Relaxed crystal structures

Sc4BN5 (R-3m), relaxed in r2SCAN:
{"group": "R-3m", "cell": {"a": 3.185, "c": 39.067}, "sites": [["Sc", "6c", 0, 0, 0.1999], ["Sc", "6c", 0, 0, 0.3987], ["B", "3a", 0, 0, 0], ["N", "3b", 0, 0, 0.5], ["N", "6c", 0, 0, 0.0341], ["N", "6c", 0, 0, 0.1006]]}

Sc4BN5 (Cmc21), relaxed in r2SCAN:
{"group": "Cmc2_1", "cell": {"a": 3.23, "b": 29.812, "c": 4.67}, "sites": [["B", "4a", 0, 0.0249, 0.167], ["N", "4a", 0, 0.0043, 0.4344], ["N", "4a", 0, 0.0733, 0.1481], ["Sc", "4a", 0, 0.0652, 0.6723], ["Sc", "4a", 0, 0.6182, 0.165], ["N", "4a", 0, 0.6149, 0.6575], ["N", "4a", 0, 0.173, 0.1599], ["Sc", "4a", 0, 0.1712, 0.6626], ["Sc", "4a", 0, 0.7233, 0.1617], ["N", "4a", 0, 0.722, 0.6605]]}

Sc4BN5 (P21), relaxed in r2SCAN:
{"group": "P2_1", "cell": {"a": 3.203, "b": 4.49, "c": 15.195, "beta": 101.41}, "sites": [["B", "2a", 0.124, 0.165, 0.0456], ["N", "2a", -0.0885, 0.4586, 0.0301], ["N", "2a", 0.3918, 0.1098, 0.1331], ["Sc", "2a", 0.4577, 0.6271, 0.1232], ["Sc", "2a", 0.0013, 0.1227, 0.234], ["N", "2a", 0.0082, 0.619, 0.2327], ["N", "2a", 0.5976, 0.1194, 0.3403], ["Sc", "2a", 0.6008, 0.6206, 0.3395], ["Sc", "2a", 0.2002, 0.1201, 0.4469], ["N", "2a", 0.2006, 0.6197, 0.4464]]}

Sc4BN5 (P21), relaxed in r2SCAN:
{"group": "P2_1", "cell": {"a": 3.202, "b": 4.451, "c": 60.723, "beta": 93.66}, "sites": [["N", "2a", -0.0294, 0.9888, 0.0102], ["B", "2a", -0.0221, 0.6571, 0.0099], ["B", "2a", -0.0672, 0.1569, 0.0305], ["N", "2a", -0.0704, 0.4889, 0.03], ["N", "2a", -0.0821, 0.9874, 0.051], ["B", "2a", -0.1131, 0.6576, 0.0502], ["B", "2a", -0.0252, 0.1695, 0.0714], ["N", "2a", 0.8334, 0.487, 0.07], ["N", "2a", 0.2143, 0.0851, 0.0921], ["Sc", "2a", 0.3377, 0.6043, 0.0921], ["Sc", "2a", 0.8002, 0.0995, 0.119], ["N", "2a", 0.7985, 0.5964, 0.1196], ["N", "2a", 0.3159, 0.097, 0.1448], ["Sc", "2a", 0.3255, 0.5977, 0.1451], ["Sc", "2a", 0.8545, 0.0973, 0.1716], ["N", "2a", 0.8532, 0.5971, 0.1717], ["N", "2a", 0.3835, 0.0971, 0.1976], ["Sc", "2a", 0.3851, 0.5972, 0.1977], ["Sc", "2a", 0.9165, 0.0972, 0.2241], ["N", "2a", 0.9161, 0.5972, 0.2241], ["N", "2a", 0.4476, 0.0972, 0.2503], ["Sc", "2a", 0.4479, 0.5972, 0.2503], ["Sc", "2a", -0.0203, 0.0972, 0.2766], ["N", "2a", -0.0204, 0.5972, 0.2767], ["N", "2a", 0.5113, 0.0972, 0.3029], ["Sc", "2a", 0.5114, 0.5972, 0.3029], ["Sc", "2a", 0.0432, 0.0972, 0.3292], ["N", "2a", 0.0432, 0.5972, 0.3292], ["N", "2a", 0.575, 0.0972, 0.3554], ["Sc", "2a", 0.575, 0.5972, 0.3554], ["Sc", "2a", 0.1068, 0.0972, 0.3817], ["N", "2a", 0.1068, 0.5972, 0.3817], ["N", "2a", 0.6386, 0.0972, 0.408], ["Sc", "2a", 0.6386, 0.5972, 0.408], ["Sc", "2a", 0.1705, 0.0972, 0.4343], ["N", "2a", 0.1705, 0.5972, 0.4343], ["N", "2a", 0.7023, 0.0972, 0.4606], ["Sc", "2a", 0.7023, 0.5972, 0.4606], ["Sc", "2a", 0.2341, 0.0972, 0.4869], ["N", "2a", 0.2341, 0.5972, 0.4869]]}

Sc4BN5 (Cmcm), relaxed in r2SCAN:
{"group": "Cmcm", "cell": {"a": 3.125, "b": 10.707, "c": 13.09}, "sites": [["Sc", "4c", 0, 0.0295, 0.25], ["Sc", "8f", 0, 0.7589, 0.1036], ["Sc", "4b", 0, 0.5, 0], ["B", "4c", 0, 0.3514, 0.25], ["N", "4c", 0, 0.2182, 0.25], ["N", "8f", 0, 0.425, 0.157], ["N", "8f", 0, 0.1407, 0.0384]]}

Sc4BN5 (Pca21), relaxed in r2SCAN:
{"group": "Pca2_1", "cell": {"a": 4.514, "b": 41.284, "c": 4.438}, "sites": [["B", "4a", 0.4171, 0.0155, -0.0162], ["N", "4a", 0.4096, 0.0169, 0.3609], ["B", "4a", 0.9022, 0.0447, 0], ["N", "4a", 0.9, 0.0428, 0.3483], ["N", "4a", 0.0053, 0.089, 0.9321], ["Sc", "4a", 0.0101, 0.0909, 0.4342], ["Sc", "4a", -0.0028, 0.1449, 0.9355], ["N", "4a", -0.0014, 0.1453, 0.4329], ["N", "4a", 0.0006, 0.1995, 0.9338], ["Sc", "4a", 0.0005, 0.1996, 0.4339], ["Sc", "4a", -0.0002, 0.2542, 0.9338], ["N", "4a", -0.0004, 0.2542, 0.4336], ["N", "4a", 0.0002, 0.3088, 0.9338], ["Sc", "4a", 0.0001, 0.3088, 0.4338], ["Sc", "4a", 0, 0.3634, 0.9339], ["N", "4a", -0.0001, 0.3634, 0.4339], ["N", "4a", 0.0001, 0.4181, 0.9339], ["Sc", "4a", 0, 0.4181, 0.4339], ["Sc", "4a", 0, 0.4727, 0.934], ["N", "4a", -0.0001, 0.4727, 0.434]]}

Sc4BN5 (Ama2), relaxed in r2SCAN:
{"group": "Ama2", "cell": {"a": 8.969, "b": 44.333, "c": 4.435}, "sites": [["B", "4a", 0, 0, 0], ["N", "4a", 0, 0, 0.3315], ["B", "8c", 0.115, 0.0152, 0.5021], ["N", "8c", 0.1076, 0.018, 0.8328], ["B", "4b", 0.25, 0.0316, -0.0137], ["N", "4b", 0.25, 0.0244, 0.3399], ["Sc", "4b", 0.25, 0.0737, 0.4184], ["N", "4b", 0.25, 0.0685, 0.9299], ["Sc", "4b", 0.75, 0.073, 0.4143], ["N", "4b", 0.75, 0.0723, 0.9166], ["Sc", "8c", -0.0055, 0.0709, 0.9129], ["N", "8c", -0.0022, 0.0739, 0.4176], ["Sc", "4b", 0.25, 0.123, 0.92], ["N", "4b", 0.25, 0.1226, 0.4194], ["Sc", "4b", 0.75, 0.1226, 0.9169], ["N", "4b", 0.75, 0.1225, 0.4164], ["Sc", "8c", -0.0003, 0.1223, 0.4177], ["N", "8c", 0.0015, 0.1223, 0.9166], ["Sc", "4b", 0.25, 0.1737, 0.418], ["N", "4b", 0.25, 0.173, 0.9185], ["Sc", "4b", 0.75, 0.1736, 0.4173], ["N", "4b", 0.75, 0.1734, 0.9174], ["Sc", "8c", -0.0002, 0.1734, 0.9176], ["N", "8c", -0.0002, 0.174, 0.4175], ["Sc", "4b", 0.25, 0.2247, 0.9178], ["N", "4b", 0.25, 0.2245, 0.4178], ["Sc", "4b", 0.75, 0.2245, 0.9176], ["N", "4b", 0.75, 0.2247, 0.4176], ["Sc", "8c", -0.0001, 0.2244, 0.4177], ["N", "8c", 0.0001, 0.2244, 0.9175]]}

Sc4BN5 (Cc), relaxed in r2SCAN:
{"group": "Cc", "cell": {"a": 3.202, "b": 121.363, "c": 4.451, "beta": 89.85}, "sites": [["N", "4a", 0.9053, 0.0052, 0.9903], ["B", "4a", 0.9078, 0.005, 0.6587], ["B", "4a", 0.907, 0.0155, 0.1584], ["N", "4a", 0.9078, 0.0152, 0.4903], ["N", "4a", 0.92, 0.0258, 0.989], ["B", "4a", 0.8868, 0.0254, 0.6593], ["B", "4a", 0.9711, 0.036, 0.1694], ["N", "4a", 0.8376, 0.0354, 0.4882], ["N", "4a", 0.1894, 0.0462, 0.0828], ["Sc", "4a", 0.3143, 0.0464, 0.6028], ["Sc", "4a", 0.747, 0.0597, 0.0976], ["N", "4a", 0.744, 0.0601, 0.5948], ["N", "4a", 0.2306, 0.0726, 0.0952], ["Sc", "4a", 0.2401, 0.0728, 0.5958], ["Sc", "4a", 0.737, 0.086, 0.0955], ["N", "4a", 0.7356, 0.0861, 0.5954], ["N", "4a", 0.2344, 0.099, 0.0954], ["Sc", "4a", 0.2358, 0.0991, 0.5954], ["Sc", "4a", 0.7353, 0.1122, 0.0954], ["N", "4a", 0.735, 0.1123, 0.5954], ["N", "4a", 0.2348, 0.1253, 0.0954], ["Sc", "4a", 0.235, 0.1253, 0.5954], ["Sc", "4a", 0.735, 0.1385, 0.0954], ["N", "4a", 0.7349, 0.1385, 0.5954], ["N", "4a", 0.2348, 0.1516, 0.0954], ["Sc", "4a", 0.2349, 0.1516, 0.5954], ["Sc", "4a", 0.7348, 0.1647, 0.0954], ["N", "4a", 0.7348, 0.1647, 0.5954], ["N", "4a", 0.2348, 0.1778, 0.0954], ["Sc", "4a", 0.2348, 0.1778, 0.5954], ["Sc", "4a", 0.7348, 0.191, 0.0954], ["N", "4a", 0.7348, 0.191, 0.5954], ["N", "4a", 0.2348, 0.2041, 0.0954], ["Sc", "4a", 0.2348, 0.2041, 0.5954], ["Sc", "4a", 0.7348, 0.2172, 0.0954], ["N", "4a", 0.7348, 0.2172, 0.5954], ["N", "4a", 0.2348, 0.2303, 0.0954], ["Sc", "4a", 0.2348, 0.2303, 0.5954], ["Sc", "4a", 0.7348, 0.2434, 0.0954], ["N", "4a", 0.7348, 0.2434, 0.5954]]}

Sc4BN5 (C2), relaxed in r2SCAN:
{"group": "C2", "cell": {"a": 45.497, "b": 4.468, "c": 3.206, "beta": 96.85}, "sites": [["N", "2a", 0, 0.989, 0], ["B", "2a", 0, 0.6597, 0], ["B", "4c", 0.0274, 0.169, 0.1078], ["N", "4c", 0.0265, 0.4879, 0.9699], ["N", "4c", 0.055, 0.0799, 0.3707], ["Sc", "4c", 0.0559, 0.6008, 0.497], ["Sc", "4c", 0.0915, 0.0959, 0.994], ["N", "4c", 0.0926, 0.5927, 0.9931], ["N", "4c", 0.1261, 0.0933, 0.5357], ["Sc", "4c", 0.1266, 0.594, 0.5463], ["Sc", "4c", 0.1621, 0.0936, 0.1033], ["N", "4c", 0.1623, 0.5935, 0.1024], ["N", "4c", 0.1969, 0.0935, 0.6596], ["Sc", "4c", 0.1971, 0.5936, 0.6613], ["Sc", "4c", 0.2325, 0.0936, 0.2207], ["N", "4c", 0.2326, 0.5935, 0.2208]]}

Sc4BN5 (P21/c), relaxed in r2SCAN:
{"group": "P2_1/c", "cell": {"a": 30.311, "b": 4.469, "c": 6.397, "beta": 94.85}, "sites": [["Sc", "4e", 0.0263, 0.25, 0.1355], ["Sc", "4e", 0.0791, 0.75, 0.4067], ["Sc", "4e", 0.1316, 0.2501, 0.1776], ["Sc", "4e", 0.1845, 0.75, 0.4487], ["Sc", "4e", 0.2369, 0.2497, 0.2192], ["Sc", "4e", 0.29, 0.7498, 0.4892], ["Sc", "4e", 0.3423, 0.2443, 0.7576], ["Sc", "4e", 0.396, 0.7315, 0.9952], ["B", "4e", 0.4374, 0.1721, 0.1829], ["B", "4e", 0.4808, 0.6825, 0.2468], ["N", "4e", 0.0262, 0.7501, 0.1355], ["N", "4e", 0.0792, 0.25, 0.4068], ["N", "4e", 0.1315, 0.7498, 0.1777], ["N", "4e", 0.1847, 0.2501, 0.4494], ["N", "4e", 0.2367, 0.7491, 0.7196], ["N", "4e", 0.2905, 0.2493, 0.4937], ["N", "4e", 0.3411, 0.7459, 0.257], ["N", "4e", 0.3962, 0.2505, 0.0549], ["N", "4e", 0.4405, 0.6458, 0.7464], ["N", "4e", 0.4778, 0.1464, 0.7325]]}
